Relaxed structures: amorphous SiO2/HfO2 with an oxide layer of 75% Cs and 25% B

Each slab has the added oxide between SiO2 below and HfO2 above. Learned potentials melted, quenched and relaxed it. DFT then relaxed only its middle, for up to 12 steps.

A slab (B2Cs6Hf24O102Si24), relaxed in r2SCAN:
158
Lattice="10.5 0 0 0 10.5 0 0 0 30" pbc="T T F"
O 7.549 8.555 5.185
O 10.416 8.448 5.322
O 9.002 6.321 5.366
O 5.518 10.246 5.529
O 6.22 2.295 5.717
Si 8.935 7.883 5.726
O 3.552 1.296 5.827
O 8.865 1.651 5.91
O 2.268 9.375 5.938
O 2.024 6.709 5.979
O 0.997 1.225 6.055
O 0.493 4.634 6.125
Si 5.123 1.172 6.207
O 8.237 4.099 6.176
Si 1.264 8.144 6.226
Si 6.49 9.203 6.264
Si 7.66 2.62 6.429
Si 9.44 5.14 6.395
Si 2.34 0.419 6.461
Si 1.809 5.321 6.845
Si 10.136 1.412 6.88
O 3.163 4.462 7.147
O 5.609 8.139 7.12
O 8.773 8.165 7.335
O 7.305 10.165 7.312
O 9.89 0.076 7.758
O 5.156 1.197 7.845
O 0.75 8.021 7.775
O 10.246 2.674 7.909
O 9.471 5.821 7.872
O 7.465 2.416 8.033
Si 8.641 9.618 8.037
O 2.434 0.303 8.071
O 1.423 5.681 8.398
O 5.323 3.706 8.545
Si 4.047 4.688 8.54
O 4.529 6.225 8.551
Si 0.167 6.698 8.571
Si 5.025 7.752 8.595
Si 6.013 2.256 8.742
O 3.753 8.69 9.012
Si 2.831 9.965 9.407
Si 10.472 2.356 9.544
O 8.388 9.523 9.607
O 6.202 7.954 9.723
O 1.086 3.439 9.912
O 0.533 0.94 10.045
O 3.375 4.542 10
O 10.198 7.088 10.036
O 3.702 0.541 10.278
O 6.155 1.887 10.28
O 1.66 9.397 10.325
O 9.11 2.593 10.412
Si 7.288 8.831 10.575
Si 2.224 3.895 10.938
Cs 7.148 4.948 11.135
O 6.6 10.002 11.432
Si 0.741 10.413 11.4
Si 9.78 7.597 11.534
O 8.13 7.806 11.497
Si 6.326 1.082 11.694
O 2.973 2.706 11.735
Si 3.39 1.146 11.752
Si 9.181 2.211 12.04
O 1.538 4.869 12.013
O 10.456 8.99 11.97
O 10.123 0.944 12.327
O 2.124 0.324 12.356
O 7.592 1.831 12.395
O 4.887 1.148 12.48
O 9.946 6.312 12.493
O 9.685 3.629 12.678
Si 0.218 4.909 13.036
O 0.61 5.066 14.531
Cs 1.747 7.739 14.83
O 7.464 3.33 15.144
Cs 9.601 0.883 15.804
B 6.667 2.867 15.98
Cs 3.487 0.35 16.141
Cs 3.251 4.198 16.142
Cs 8.617 5.869 16.316
O 5.828 2.365 16.791
O 0.947 9.338 16.839
O 1.365 2.155 17.004
O 5.642 6.319 16.983
O 5.648 8.819 16.971
B 5.305 7.575 17.376
O 7.359 0.597 18.608
O 7.273 4.074 18.626
O 10.006 4.198 18.69
O 2.04 4.296 18.747
O 1.975 7.388 18.729
O 9.923 7.427 18.717
O 4.625 7.586 18.652
Hf 0.692 9.11 18.705
O 4.786 0.618 18.761
O 10.275 0.596 18.801
Hf 0.794 2.519 18.756
O 4.767 4.048 18.81
O 7.15 7.584 18.856
Hf 6.108 2.334 19.017
Hf 6.154 9.452 19.008
Hf 6.083 5.731 19.067
Hf 0.823 5.831 19.286
O 2.358 9.549 19.898
O 2.365 2.159 20.039
Hf 8.81 0.594 20.226
Hf 3.371 7.598 20.239
Hf 3.562 0.582 20.342
Hf 8.669 4.044 20.258
Hf 3.41 4.072 20.265
Hf 8.609 7.606 20.296
O 7.543 2.312 20.453
O 7.542 5.768 20.509
O 7.57 9.418 20.489
O 4.84 2.348 20.739
O 10.058 2.396 20.702
O 2.281 5.854 20.704
O 4.787 5.886 20.665
O 4.829 9.291 20.696
O 10.065 9.264 20.675
O 10.031 5.822 20.796
O 3.665 0.588 22.395
O 8.915 0.586 22.387
O 3.66 4.091 22.397
O 8.912 4.094 22.387
O 3.661 7.588 22.396
O 8.912 7.586 22.387
O 0.942 0.583 22.586
O 6.189 0.585 22.588
O 0.94 4.082 22.589
O 6.187 4.087 22.592
O 0.94 7.582 22.591
O 6.189 7.585 22.593
Hf 5.077 2.335 22.881
Hf 10.33 2.332 22.871
Hf 5.075 5.836 22.882
Hf 10.326 5.833 22.874
Hf 5.078 9.336 22.88
Hf 10.329 9.332 22.872
Hf 2.412 0.582 23.978
Hf 7.666 0.584 23.973
Hf 2.41 4.081 23.981
Hf 7.664 4.086 23.974
Hf 2.412 7.582 23.981
Hf 7.665 7.584 23.976
O 8.96 2.338 24.341
O 8.958 5.838 24.348
O 8.96 9.334 24.343
O 1.265 2.33 24.402
O 3.708 2.335 24.352
O 6.52 2.335 24.402
O 1.264 5.83 24.404
O 3.705 5.836 24.355
O 6.518 5.835 24.405
O 1.265 9.334 24.402
O 3.707 9.334 24.352
O 6.519 9.337 24.403

A slab (B2Cs6Hf24O102Si24), relaxed in r2SCAN:
158
Lattice="10.5 0 0 0 10.5 0 0 0 30" pbc="T T F"
O 5.884 4.93 5.213
O 6.747 2.186 5.299
O 7.482 9.965 5.365
O 4.007 6.961 5.497
O 6.456 7.503 5.511
O 4.28 2.982 5.662
O 2.08 8.963 5.705
O 2.395 1.121 5.781
O 1.597 6.34 5.835
Si 5.82 3.424 5.869
O 1.711 3.65 5.865
Si 5.43 6.338 5.94
Si 7.099 0.85 6.165
Si 2.645 7.499 6.187
O 8.898 7.745 6.223
Si 7.484 8.54 6.177
Si 2.865 2.581 6.302
O 9.919 5.189 6.284
Si 1.023 4.974 6.476
Si 1.762 10.338 6.536
O 0.201 0.15 6.865
O 5.765 0.5 7.065
Si 9.241 6.435 7.114
O 8.332 1.097 7.185
O 6.34 3.605 7.409
O 5.428 6.012 7.556
O 7.07 8.876 7.725
O 7.943 5.783 7.805
O 2.886 7.628 7.791
O 3.097 2.569 7.901
Si 9.657 0.679 7.996
O 2.472 10.2 7.979
O 1.308 4.886 8.078
Si 6.574 5.019 8.192
O 10.321 6.966 8.235
Si 6.027 9.979 8.316
Si 3.154 8.936 8.713
O 10.076 2.051 8.79
O 4.735 9.194 8.843
Si 0.564 5.84 9.15
O 9.504 10.048 9.181
O 6.685 0.355 9.48
Si 3.105 2.537 9.499
O 6.577 4.759 9.775
O 9.798 5.18 9.926
O 1.65 2.941 10.082
O 2.472 8.729 10.132
O 3.59 1.133 10.17
O 4.015 3.703 10.175
Si 0.216 2.282 10.271
O 1.648 6.186 10.276
Si 9.755 10.171 10.803
Si 6.871 0.803 11.006
O 0.319 0.866 11
O 7.055 2.431 11.096
Si 6.799 4.042 11.206
O 9.911 3.122 11.386
O 8.274 0.035 11.478
Si 9.634 4.702 11.458
O 0.194 9.006 11.467
Si 1.866 8.941 11.614
O 5.503 0.408 11.809
Si 3.89 0.818 11.784
Si 3.975 3.839 11.808
O 8.075 4.789 11.925
Si 1.732 6.035 11.894
O 5.504 4.312 12.158
O 2.777 10.18 12.202
O 2.879 4.941 12.282
O 3.716 2.339 12.437
O 0.238 5.49 12.37
O 2.076 7.528 12.432
Cs 6.201 7.949 13.843
Cs 6.459 2.115 14.544
O 4.694 10.456 14.517
B 3.854 9.742 15.312
O 4.131 8.356 15.499
O 4.6 5.351 15.76
O 10.277 9.69 15.889
O 2.794 10.285 15.997
Cs 9.313 7.006 16.19
B 5.87 5.248 16.349
O 6.531 4.068 16.539
Cs 3.319 2.803 16.649
Cs 10.023 3.157 16.559
O 6.317 6.526 16.745
Hf 4.009 6.98 16.963
Hf 1.161 9.73 17.106
O 2.118 7.774 17.216
Cs 6.905 10.271 17.195
O 0.999 1.116 18.013
O 8.284 2.097 18.33
O 2.97 5.579 18.306
O 5.467 1.915 18.399
O 4.91 8.082 18.422
O 8.007 8.217 18.438
O 7.985 5.177 18.55
O 0.111 5.314 18.531
Hf 6.8 3.468 18.75
O 5.411 5.091 18.703
O 0.249 8.591 18.684
Hf 1.35 6.803 18.925
Hf 6.748 6.784 18.96
O 3.028 0.02 19.812
O 2.996 2.871 19.814
Hf 1.501 1.471 19.855
Hf 4.572 1.559 20.099
Hf 9.314 5.138 20.109
Hf 4.029 5.158 20.071
Hf 9.202 8.613 20.055
Hf 8.949 1.615 20.204
Hf 4.09 8.709 20.189
O 8.176 10.316 20.18
O 2.852 7.069 20.307
O 0.168 2.982 20.445
O 8.034 3.434 20.463
O 8.132 6.808 20.493
O 0.196 0.104 20.608
O 5.433 3.385 20.602
O 0.154 6.795 20.642
O 5.379 6.823 20.611
O 5.42 10.242 20.629
O 4.234 1.589 22.26
O 9.482 1.591 22.258
O 4.23 5.078 22.262
O 9.479 5.079 22.268
O 4.232 8.579 22.255
O 9.481 8.577 22.257
O 1.507 1.582 22.449
O 1.503 8.575 22.446
O 6.757 1.585 22.456
O 1.504 5.078 22.462
O 6.755 5.082 22.465
O 6.754 8.583 22.453
Hf 0.387 3.329 22.748
Hf 5.639 3.333 22.75
Hf 0.387 6.826 22.747
Hf 5.639 6.831 22.744
Hf 0.391 10.329 22.735
Hf 5.642 10.333 22.743
Hf 2.973 1.578 23.839
Hf 8.226 1.583 23.843
Hf 2.974 5.076 23.845
Hf 2.972 8.576 23.834
Hf 8.223 8.582 23.84
Hf 8.223 5.081 23.851
O 4.263 3.33 24.219
O 9.515 3.328 24.221
O 4.263 6.83 24.211
O 9.514 6.833 24.219
O 4.263 10.33 24.207
O 9.515 10.333 24.202
O 1.824 3.324 24.274
O 7.075 3.331 24.278
O 1.825 6.831 24.27
O 7.073 6.837 24.273
O 1.824 10.326 24.26
O 7.076 10.332 24.271

A slab (B2Cs6Hf24O102Si24), relaxed in r2SCAN:
158
Lattice="10.5 0 0 0 10.5 0 0 0 30" pbc="T T F"
O 0.84 8.941 5.243
O 9.098 7.178 5.486
O 3.725 9.862 5.506
O 5.346 7.885 5.562
O 8.989 4.465 5.748
O 6.382 10.398 5.697
O 1.665 0.791 5.81
O 8.192 1.866 5.903
O 4.191 5.452 5.939
Si 2.143 9.735 5.947
O 2.261 3.598 5.974
O 6.791 5.821 5.963
Si 9.937 8.491 6.022
Si 5.168 9.394 6.13
O 8.937 9.77 6.112
Si 8.383 5.905 6.232
Si 7.77 0.373 6.411
Si 5.375 6.476 6.361
Si 1.586 2.216 6.572
Si 9.028 3.075 6.6
O 0.037 2.566 6.778
Si 2.922 4.879 6.766
O 1.899 6.135 7.005
O 2.336 8.826 7.309
O 10.449 7.977 7.477
Si 1.474 7.513 7.785
O 5.347 9.317 7.759
O 8.534 5.994 7.857
O 7.542 0.557 8.006
O 2.355 1.893 7.959
O 5.153 6.781 7.958
O 8.458 3.424 8.098
O 3.437 4.273 8.197
Si 5.214 8.133 8.873
Si 2.932 2.97 9.012
Si 8.52 4.809 8.968
O 1.739 7.148 9.329
O 9.827 1.279 9.42
Si 8.35 0.459 9.464
O 3.861 8.84 9.607
O 1.722 0.13 9.805
O 4.15 2.446 9.919
O 1.544 2.866 9.932
O 9.899 4.857 9.868
O 7.294 4.934 9.99
O 8.509 9.498 9.957
Si 0.743 1.401 10.164
O 5.929 7.633 10.25
Si 2.874 9.736 10.52
O 7.462 1.385 10.576
Si 2.155 7.12 10.89
O 3.632 6.476 11.204
O 3.72 0.272 11.447
Si 4.013 1.861 11.425
Si 10.305 5.168 11.407
O 2.123 8.64 11.476
Si 7.407 5.015 11.598
O 0.935 6.314 11.609
Si 5.14 7.094 11.627
O 0.588 1.392 11.807
Si 7.026 2 11.976
O 8.857 5.682 12.063
O 6.101 5.794 12.126
O 5.408 2.078 12.179
O 2.874 2.68 12.232
O 7.496 3.536 12.214
O 0.388 3.942 12.277
Cs 8.175 8.784 12.449
Si 1.268 2.599 12.694
O 5.131 8.082 12.836
O 7.589 1.229 13.3
O 1.289 2.451 14.256
Cs 4.107 4.146 14.376
B 7.441 1.848 14.556
Cs 4.412 10.161 14.634
Cs 10.471 0.086 15.152
O 6.227 2.005 15.185
O 8.501 2.385 15.232
Cs 10.405 4.747 15.214
Cs 6.464 6.867 15.477
O 7.023 9.65 15.788
O 5.691 4.199 16.827
Hf 7.174 2.826 16.859
O 3.933 7.544 17.023
O 1.479 7.95 17.162
Si 7.659 9.638 17.22
O 8.924 8.548 17.253
B 2.777 8.201 17.428
O 8.712 3.961 17.577
O 8.316 0.637 17.678
O 3.192 9.133 18.442
O 6.529 9.239 18.453
O 6.208 2.582 18.649
Hf 10.298 7.944 18.587
Hf 4.923 4.338 18.695
O 0.778 5.951 18.695
O 6.117 6.142 18.722
O 0.746 9.839 18.716
O 0.312 2.545 18.94
Hf 4.703 7.728 19.017
Hf 9.893 4.483 19.094
Hf 9.868 0.685 19.17
O 3.247 3.389 19.156
O 3.67 5.942 19.207
O 8.933 6.453 19.368
O 9.031 9.261 19.792
Hf 2.179 9.663 20.249
O 3.11 0.858 20.296
Hf 1.945 2.454 20.288
Hf 7.282 5.995 20.313
Hf 2.014 6.216 20.316
Hf 7.212 9.755 20.348
O 8.405 1.111 20.438
Hf 7.039 2.531 20.431
O 8.398 4.152 20.406
O 0.789 7.842 20.606
O 3.39 7.963 20.608
O 5.837 4.348 20.698
O 6.227 7.874 20.727
O 0.92 4.409 20.794
O 0.626 0.783 20.852
O 5.952 0.822 20.858
O 1.886 2.602 22.464
O 7.135 2.613 22.456
O 1.888 6.107 22.463
O 7.138 6.099 22.456
O 1.885 9.604 22.464
O 7.133 9.601 22.455
O 4.612 6.104 22.648
O 9.858 9.606 22.65
O 4.609 2.606 22.651
O 9.861 2.606 22.65
O 9.864 6.107 22.655
O 4.607 9.606 22.651
Hf 0.478 0.855 22.946
Hf 5.724 0.856 22.939
Hf 0.481 4.355 22.946
Hf 5.732 4.355 22.941
Hf 0.48 7.856 22.948
Hf 5.727 7.855 22.938
Hf 3.146 2.603 24.046
Hf 8.393 2.605 24.04
Hf 3.148 6.104 24.044
Hf 8.393 6.103 24.042
Hf 3.143 9.603 24.047
Hf 8.391 9.603 24.039
O 1.852 0.854 24.418
O 7.101 0.857 24.404
O 1.857 4.357 24.416
O 7.104 4.357 24.417
O 1.855 7.857 24.419
O 7.102 7.852 24.408
O 4.294 0.855 24.471
O 9.541 0.855 24.468
O 4.299 4.354 24.469
O 9.546 4.353 24.47
O 4.297 7.854 24.467
O 9.543 7.856 24.471

A slab (B2Cs6Hf24O102Si24), relaxed in r2SCAN:
158
Lattice="10.5 0 0 0 10.5 0 0 0 30" pbc="T T F"
O 9.739 0.756 5.189
O 1.187 9.284 5.319
O 9.006 8.667 5.517
O 8.738 3.546 5.616
O 8.251 6.157 5.601
Si 10.173 9.781 5.775
O 3.973 8.956 5.918
O 6.047 0.08 6.034
O 2.245 6.961 5.976
Si 9.345 2.083 6.1
O 5.645 2.652 6.126
O 3.972 4.904 6.125
O 6.487 8.022 6.187
Si 2.411 8.58 6.191
Si 8.047 7.609 6.314
Si 8.325 4.835 6.538
O 3.032 2.526 6.644
Si 5.438 9.182 6.594
Si 6.451 1.424 6.838
O 0.265 2.458 6.766
Si 4.377 3.445 6.757
Si 2.793 5.747 6.904
O 8.058 1.578 6.96
Si 1.647 2.975 7.398
O 1.712 4.614 7.376
O 6.914 4.845 7.385
O 10.213 9.863 7.396
O 9.506 5.06 7.65
O 2.159 9.079 7.727
O 8.411 7.379 7.923
O 3.34 6.514 8.217
O 5.422 9.258 8.237
O 4.755 3.789 8.318
O 0.404 7.352 8.32
Si 0.667 8.96 8.34
O 5.941 1.275 8.371
Si 9.608 6.411 8.549
O 1.731 2.239 8.828
Si 6.05 4.673 8.766
Si 5.583 10.498 9.228
O 5.665 6.116 9.379
Si 4.133 6.63 9.622
O 6.797 3.722 9.822
O 4.139 0.146 9.947
O 0.567 9.442 9.87
O 9.408 5.876 10.095
O 6.735 10.241 10.317
Si 1.353 2.525 10.399
O 4.159 8.03 10.438
O 0.036 3.494 10.498
O 3.404 5.533 10.533
Si 3.959 9.511 11.102
O 0.928 1.161 11.178
O 2.693 3.098 11.158
Si 9.644 4.673 11.218
Si 0.987 10.037 11.314
Si 6.673 3.415 11.404
Si 3.548 4.41 11.659
O 2.5 9.632 11.712
O 8.16 4.11 11.838
Si 6.572 0.14 11.903
O 6.571 1.859 11.867
O 5.183 4.063 11.902
O 5.042 9.977 12.23
O 0.047 5.198 12.445
O 0.123 9.47 12.541
O 7.583 10.041 12.896
O 2.778 4.991 12.95
O 1.369 7.289 13.299
Si 1.3 5.652 13.487
Cs 7.371 7.162 13.677
Cs 9.221 1.412 13.942
Si 0.601 8.598 13.896
Cs 3.815 1.689 14.008
O 1.625 9.563 14.717
O 9.824 8.273 14.809
O 1.129 5.2 14.961
B 1.443 10.409 15.867
O 2.285 0.897 16.079
O 8.028 2.505 16.275
O 7.999 10.357 16.269
O 7.357 4.814 16.486
Cs 0.495 3.189 16.571
Cs 3.725 5.516 16.672
O 7.514 7.563 16.669
Hf 9.1 8.809 16.682
O 0.354 10.167 16.686
B 7.267 3.504 16.8
Cs 4.356 9.15 16.824
Hf 7.76 1.089 17.821
O 6.42 3.016 17.814
Hf 7.782 6.133 18.011
O 9.608 7.304 18.217
O 6.064 0.168 18.342
O 1.99 7.128 18.497
O 9.089 9.835 18.56
O 2.061 4.456 18.668
O 9.252 4.752 18.666
O 2.212 9.78 18.66
Hf 0.559 0.301 18.817
O 9.456 1.889 18.774
O 5.939 5.5 18.786
Hf 0.571 5.923 19.096
O 1.442 1.837 19.613
Hf 5.863 3.57 19.761
O 4.381 2.215 19.894
O 7.492 7.24 19.854
O 4.179 7.576 19.876
Hf 2.326 8.407 20.03
O 7.201 2.03 20.065
Hf 2.532 3.29 20.143
Hf 9.128 3.341 20.14
Hf 5.703 0.442 20.222
Hf 9.1 8.502 20.154
Hf 5.64 6.605 20.481
O 0.398 7.237 20.539
O 0.361 9.785 20.562
O 0.448 4.324 20.657
O 7.481 4.524 20.701
O 4.302 4.76 20.684
O 7.468 9.808 20.722
O 4.057 9.963 20.724
O 2.275 3.225 22.304
O 5.763 3.222 22.307
O 9.25 3.224 22.301
O 2.284 8.476 22.297
O 5.774 8.473 22.302
O 9.265 8.475 22.299
O 2.27 0.504 22.491
O 5.769 0.504 22.499
O 9.265 0.502 22.492
O 9.267 5.75 22.499
O 2.272 5.751 22.5
O 5.769 5.753 22.505
Hf 0.517 4.644 22.784
Hf 4.02 4.638 22.793
Hf 7.514 4.638 22.79
Hf 0.519 9.893 22.777
Hf 4.021 9.889 22.781
Hf 7.516 9.888 22.783
Hf 2.267 1.974 23.885
Hf 5.765 1.975 23.892
Hf 9.262 1.975 23.884
Hf 2.275 7.229 23.885
Hf 5.773 7.229 23.892
Hf 9.271 7.227 23.886
O 0.526 8.527 24.248
O 0.515 0.834 24.302
O 4.012 0.829 24.308
O 7.517 0.829 24.31
O 0.509 3.274 24.251
O 4.014 3.272 24.27
O 7.508 3.272 24.268
O 0.521 6.087 24.308
O 4.02 6.083 24.317
O 7.524 6.082 24.314
O 4.025 8.525 24.26
O 7.521 8.524 24.262

A slab (B2Cs6Hf24O102Si24), relaxed in r2SCAN:
158
Lattice="10.5 0 0 0 10.5 0 0 0 30" pbc="T T F"
O 0.157 7.94 5.33
O 8.508 2.124 5.362
O 2.84 7.321 5.413
O 8 7.351 5.373
O 0.565 1.267 5.517
O 2.162 9.77 5.527
O 5.884 2.443 5.602
O 5.411 6.386 5.577
O 3.276 1.653 5.733
O 7.429 4.682 5.731
O 9.048 9.944 5.728
Si 1.643 8.293 5.91
Si 9.534 1 5.995
Si 7.337 3.072 6.036
Si 6.974 6.236 6.049
Si 9.2 8.319 5.979
Si 1.981 0.748 6.142
Si 3.934 6.487 6.272
O 3.195 5.057 6.497
Si 4.66 1.943 6.552
O 4.979 0.571 7.367
O 1.437 8.235 7.507
O 9.583 1.3 7.599
O 7.467 2.858 7.644
O 4.41 3.12 7.641
O 9.196 7.953 7.582
O 7.012 6.582 7.65
O 4.149 7.168 7.713
O 1.915 0.639 7.788
Si 3.121 4.091 7.785
O 1.792 3.168 7.917
O 7.395 0.229 8.214
Si 8.22 1.629 8.402
Si 5.835 0.018 8.62
Si 8.152 7.243 8.61
Si 1.863 1.843 8.879
O 5.401 8.992 9.014
O 3.161 4.973 9.118
Si 1.31 8.197 9.085
Si 4.249 7.838 9.175
O 0.783 6.686 9.424
O 8.386 5.971 9.641
O 2.83 8.495 9.625
O 0.267 9.344 9.646
O 8.287 8.405 9.758
O 0.629 1.832 9.93
O 3.17 1.966 9.862
O 8.364 2.184 9.891
O 5.702 0.901 9.976
O 4.538 6.687 10.347
O 0.749 4.385 10.526
Si 3.444 5.456 10.616
Si 9.643 8.733 10.671
Si 0.603 6.082 10.984
Si 0.584 2.93 11.141
Si 8.259 5.809 11.269
Si 3.428 2.534 11.366
Si 8.16 2.793 11.366
O 3.99 4.089 11.39
O 7.569 4.312 11.494
O 2.226 6.08 11.525
O 0.076 7.695 11.508
Si 5.889 0.804 11.575
O 8.819 9.538 11.837
O 9.733 5.58 11.893
O 7.465 7.117 11.941
O 9.69 2.684 12.004
O 6.19 9.757 12.01
O 4.485 1.521 12.124
O 7.121 1.767 12.104
O 1.928 2.56 12.089
Si 7.491 8.748 12.495
Cs 5.022 6.612 13.766
O 7.502 8.761 14.06
Cs 9.588 0.453 14.185
Cs 2.156 3.207 15.311
O 6.24 4.778 15.462
Cs 8.958 4.497 15.912
Cs 5.774 10.27 15.951
O 0.16 1.74 16.764
O 8.185 1.661 16.781
Cs 0.781 7.735 16.841
O 4.305 2.814 16.938
Hf 5.254 4.621 17.022
O 3.929 6.147 17.005
B 9.436 1.373 17.212
O 3.021 8.833 18.332
O 6.164 5.934 18.438
O 9.465 0.729 18.48
O 9.086 8.619 18.515
O 5.89 0.845 18.602
O 2.492 0.928 18.565
O 6.136 3.41 18.601
O 2.238 3.481 18.606
O 9.232 5.902 18.558
O 5.971 8.472 18.613
O 9.428 3.187 18.739
Hf 4.215 7.255 18.719
Hf 4.171 2.029 18.816
Hf 7.63 1.954 18.933
Hf 0.763 1.974 18.966
Hf 7.74 7.184 19.039
O 2.131 6.536 19.218
Hf 2.581 9.831 20.013
Hf 9.38 4.623 20.134
O 4.248 5.68 20.115
B 1.133 6.9 20.08
Hf 5.894 9.836 20.136
Hf 9.377 9.775 20.075
O 0.696 0.305 20.232
Hf 2.442 4.622 20.196
Hf 6.011 4.653 20.219
O 7.718 0.452 20.306
O 4.2 0.471 20.37
O 4.174 3.212 20.523
O 0.83 8.188 20.463
O 0.716 3.191 20.631
O 7.661 3.196 20.614
O 7.667 5.778 20.564
O 4.205 8.414 20.609
O 0.586 5.773 20.651
O 7.693 8.441 20.659
O 2.443 4.311 22.276
O 5.94 4.318 22.274
O 9.442 4.312 22.271
O 2.444 9.56 22.275
O 5.941 9.567 22.272
O 9.438 9.563 22.273
O 2.441 1.782 22.468
O 5.94 1.79 22.466
O 9.442 1.785 22.468
O 2.441 7.032 22.469
O 5.941 7.04 22.473
O 9.441 7.035 22.463
Hf 0.692 2.899 22.758
Hf 4.19 2.903 22.757
Hf 7.691 2.903 22.755
Hf 0.692 8.149 22.755
Hf 4.189 8.152 22.759
Hf 7.692 8.154 22.756
Hf 2.44 0.313 23.86
Hf 5.94 0.317 23.856
Hf 9.44 0.314 23.858
Hf 2.44 5.563 23.861
Hf 5.94 5.566 23.86
Hf 9.44 5.565 23.855
O 0.691 4.269 24.229
O 4.192 4.271 24.232
O 7.691 4.271 24.229
O 0.689 9.519 24.226
O 4.192 9.521 24.233
O 7.691 9.521 24.23
O 0.691 1.46 24.287
O 4.19 1.462 24.284
O 7.69 1.464 24.281
O 0.688 6.712 24.284
O 4.189 6.712 24.288
O 7.694 6.714 24.282

A slab (B2Cs6Hf24O102Si24), relaxed in r2SCAN:
158
Lattice="10.5 0 0 0 10.5 0 0 0 30" pbc="T T F"
O 2.934 7.616 5.029
O 2.021 5.082 5.182
O 2.283 10.496 5.397
O 10.009 3.853 5.548
O 4.697 5.555 5.587
Si 3.159 6.142 5.713
O 1.854 2.555 5.802
O 7.084 4.106 5.803
Si 2.674 8.983 5.911
Si 1.091 3.98 5.981
O 6.705 0.15 6.161
Si 2.622 1.268 6.381
O 4.266 1.364 6.369
Si 8.585 3.684 6.394
O 9.384 10.019 6.358
Si 6.032 5.204 6.477
O 4.204 9.258 6.488
O 8.49 2.088 6.738
O 6.965 6.523 6.73
O 1.292 8.655 6.742
Si 5.177 0.056 6.768
Si 8.154 0.487 6.889
O 9.471 7.399 6.961
Si 10.236 8.835 7.154
O 2.877 6.383 7.3
O 1.141 4.42 7.547
O 8.774 4.814 7.575
Si 8.352 6.4 7.593
O 2.164 1.002 7.941
O 5.543 4.683 7.951
O 5.476 10.496 8.331
Si 2.068 5.465 8.363
O 8.065 0.122 8.467
O 10.206 9.215 8.734
O 8.016 6.743 9.115
O 3.226 4.694 9.172
Si 4.812 4.831 9.362
Si 2.392 1.335 9.496
O 1.203 6.289 9.455
Si 9.037 9.98 9.599
Si 5.129 0.251 9.871
O 3.953 1.372 9.857
O 1.716 2.755 9.903
O 5.109 6.222 10.15
O 5.273 3.632 10.338
O 1.7 0.232 10.44
O 9.656 0.621 10.563
Si 8.317 7.244 10.611
O 8.329 8.863 10.551
O 4.543 9.413 10.593
O 6.379 0.768 10.742
Si 0.757 6.255 11.029
O 9.683 6.576 11.132
Si 1.67 3.262 11.448
Si 0.494 0.562 11.486
O 0.96 4.716 11.575
O 7.203 6.675 11.639
Si 5.607 6.381 11.695
Si 4.796 3.532 11.89
O 1.51 7.367 11.912
O 3.172 3.393 12.063
O 0.8 2.051 12.17
Si 4.464 9.143 12.2
Si 6.427 0.931 12.4
O 5.279 4.992 12.499
O 4.905 7.6 12.461
O 0.462 9.828 12.517
O 5.517 2.327 12.638
O 2.994 9.315 12.816
O 5.442 10.196 12.945
Si 1.522 8.64 12.975
O 7.821 0.986 13.068
Cs 8.369 3.799 13.295
O 1.18 8.209 14.449
Cs 3.771 3.289 15.361
Cs 9.391 0.014 15.552
O 6.895 3.359 15.552
O 2.159 6.091 16.246
Cs 5.401 10.097 16.291
Hf 1.477 8.011 16.477
O 2.093 10.103 16.477
Cs 0.24 4.013 16.926
Cs 6.663 6.59 16.861
B 3.29 6.247 17.034
O 10.113 7.868 16.978
O 3.65 7.603 17.188
Hf 6.878 2.873 17.369
O 3.986 5.183 17.521
O 5.019 2.204 17.598
O 8.042 1.341 17.694
B 2.352 9.991 17.807
O 7.762 4.405 18.209
O 7.707 9.072 18.308
O 1.725 8.914 18.436
O 3.387 0.001 18.55
Hf 9.391 8.055 18.913
O 10.271 6.152 19.148
O 2.363 6.457 19.245
O 9.933 10.08 19.214
O 2.649 3.11 19.314
Hf 7.955 0.25 19.401
Hf 4.29 1.722 19.436
Hf 3.536 8.213 19.424
O 10.095 3.288 19.451
Hf 3.783 4.964 19.611
O 4.963 6.679 19.581
O 7.892 6.795 19.758
O 6.165 0.947 19.88
Hf 8.799 4.848 19.857
O 5.138 3.538 20.153
O 5.018 9.115 20.395
Hf 1.056 3.237 20.734
Hf 1.014 6.547 20.829
O 10.435 8.224 20.759
Hf 6.323 7.525 20.875
O 2.368 4.845 21.138
O 7.437 9.205 21.148
Hf 0.177 10.261 21.105
O 9.052 1.045 21.157
O 1.464 1.331 21.163
O 2.669 8.028 21.213
O 4.162 1.18 21.377
O 7.583 4.267 21.39
O 10.205 4.947 21.469
Hf 5.726 10.364 22.032
Hf 5.762 3.559 22.144
O 4.778 5.407 22.147
O 7.259 6.685 22.513
O 6.609 1.76 22.572
O 5.226 8.138 22.757
O 1.699 9.946 22.756
O 1.334 3.302 22.881
O 1.553 6.562 22.896
O 9.71 9.921 22.88
Hf 2.91 1.31 23.018
Hf 8.549 4.99 23.136
O 9.596 6.78 23.134
Hf 8.516 1.167 23.17
O 3.959 3.128 23.171
Hf 2.853 4.922 23.195
Hf 3.141 8.346 23.204
O 9.205 3.086 23.375
O 4.137 10.27 23.442
Hf 8.212 8.289 23.541
O 7.209 10.083 23.539
O 6.64 4.502 23.915
Hf 5.767 6.366 23.994
O 3.771 6.513 24.256
Hf 0.517 10.019 24.469
Hf 0.341 3.134 24.575
Hf 0.456 6.672 24.595
O 1.729 1.351 24.681
O 1.81 8.398 24.835
O 9.725 1.169 24.863
O 1.722 4.777 24.904
O 9.746 4.96 24.916
O 7.042 7.493 24.946
O 9.783 8.43 25.019
